Relaxed surfaces of HgCd2Se2S (Cmc21)

Miller indices refer to the conventional cell with roughly a = 13.0 Å, b = 7.5 Å, c = 7.1 Å. A slab's termination, or an adsorbate's site, needn't be the most stable one. Unless it was free, the lattice is the bulk crystal's, which may come from another functional.

A (100) slab (8 Cd, 4 Hg, 4 S and 8 Se atoms), relaxed in r2SCAN+rVV10:
24
Lattice="6.9712 0 0 0 7.3812 0 0 0 25.022" pbc="T T F"
Se 4.437 2.367 6.964
Se 0.951 5.015 6.964
Cd 6.836 2.824 7.797
Cd 3.35 4.558 7.797
Hg 3.551 1.202 9.129
Hg 0.065 6.179 9.129
S 0.966 1.217 9.361
S 4.451 6.164 9.361
Se 4.501 2.458 11.349
Se 1.015 4.923 11.349
Cd 0.186 2.405 11.486
Cd 3.672 4.977 11.486
Cd 3.672 1.286 13.536
Cd 0.186 6.095 13.536
Se 1.015 1.232 13.673
Se 4.501 6.149 13.673
S 4.451 2.474 15.661
S 0.966 4.907 15.661
Hg 0.065 2.489 15.893
Hg 3.551 4.893 15.893
Cd 3.35 0.867 17.225
Cd 6.836 6.514 17.225
Se 0.951 1.324 18.058
Se 4.437 6.057 18.058

A (001) slab (8 Cd, 4 Hg, 4 S and 8 Se atoms), relaxed in r2SCAN+rVV10 with the first 9 atoms held:
24
Lattice="7.3812 0 0 3.6906 6.3961 0 0 0 28.1993" pbc="T T F"
S 1.214 0 11.484
Se 4.923 2.123 11.517
Se 8.613 4.273 11.517
Hg 1.173 0 14.038
Cd 4.96 2.072 14.161
Cd 8.651 4.324 14.161
S 6.167 0 14.969
Se 2.458 2.123 15.003
Se 6.149 4.273 15.003
S 6.245 0 7.934
Cd 4.908 2.112 7.904
Cd 8.598 4.284 7.904
Se 2.316 1.937 7.957
Se 6.007 4.459 7.957
Hg 6.237 0 10.408
Cd 2.417 2.071 10.555
Cd 6.107 4.325 10.555
Hg 4.904 0 17.053
Cd 2.433 2.164 17.666
Cd 6.123 4.232 17.666
Se 5.035 2.074 18.774
Se 8.725 4.322 18.774
S 1.856 0 18.941
Hg 6.879 0 19.135

A (110) slab (12 Cd, 6 Hg, 6 S and 12 Se atoms), relaxed in r2SCAN+rVV10 with the first 12 atoms held:
36
Lattice="6.9712 0 0 0 7.3845 0 0 0 31.5282" pbc="T T F"
S 0.921 0.607 13.619
Hg 3.475 0.586 13.583
Cd 0.113 3.005 13.629
Se 4.44 3.067 13.636
Cd 0.113 6.8 15.7
Se 0.954 4.299 15.77
Cd 3.598 4.274 15.828
Se 4.44 6.774 15.758
Se 0.954 0.622 17.892
Cd 3.598 0.684 17.899
S 4.406 3.082 17.909
Hg 6.961 3.103 17.945
Se 4.385 7.012 7.068
S 0.81 4.117 7.15
Hg 3.045 4.934 7.582
Cd 6.711 6.236 7.794
Cd 0.066 3.032 9.316
Se 4.388 3.195 9.283
Se 0.951 0.547 9.388
Cd 3.63 0.671 9.384
Se 0.951 4.287 11.487
Cd 3.612 4.378 11.501
S 4.385 6.807 11.481
Hg 6.938 6.766 11.597
Hg 3.453 4.308 19.931
S 0.899 4.267 20.047
Cd 0.127 6.695 20.027
Se 4.437 6.786 20.041
Cd 0.144 3.018 22.144
Se 4.436 3.142 22.14
Se 0.902 0.494 22.245
Cd 3.551 0.657 22.212
Cd 3.225 4.837 23.734
Hg 6.53 6.14 23.946
S 4.296 6.956 24.378
Se 0.9 4.062 24.461

A (100) slab (12 Cd, 6 Hg, 6 S and 12 Se atoms), relaxed in r2SCAN+rVV10 with the first 12 atoms held:
36
Lattice="6.9712 0 0 0 7.3812 0 0 0 31.4961" pbc="T T F"
S 4.406 2.477 13.586
Hg 6.961 2.518 13.586
S 0.921 4.904 13.586
Hg 3.475 4.863 13.586
Se 0.954 1.232 15.709
Cd 3.598 1.27 15.658
Cd 0.113 6.112 15.658
Se 4.44 6.149 15.709
Cd 0.113 2.421 17.91
Se 4.44 2.458 17.859
Se 0.954 4.923 17.859
Cd 3.598 4.96 17.91
S 0.834 1.549 7.208
S 4.32 5.832 7.208
Hg 2.768 0.223 7.481
Hg 6.254 7.158 7.481
Se 4.379 2.261 9.164
Se 0.894 5.12 9.164
Cd 0.015 2.677 9.462
Cd 3.501 4.705 9.462
Se 0.971 1.26 11.468
Cd 3.64 1.276 11.487
Cd 0.155 6.105 11.487
Se 4.457 6.121 11.468
Hg 3.458 1.143 19.942
Hg 6.943 6.238 19.942
S 0.902 1.247 20.015
S 4.387 6.134 20.015
Se 4.435 2.421 22.083
Se 0.949 4.96 22.083
Cd 0.135 2.436 22.153
Cd 3.621 4.946 22.153
Cd 3.256 0.807 23.772
Cd 6.742 6.574 23.772
Se 0.861 1.412 24.452
Se 4.346 5.969 24.452
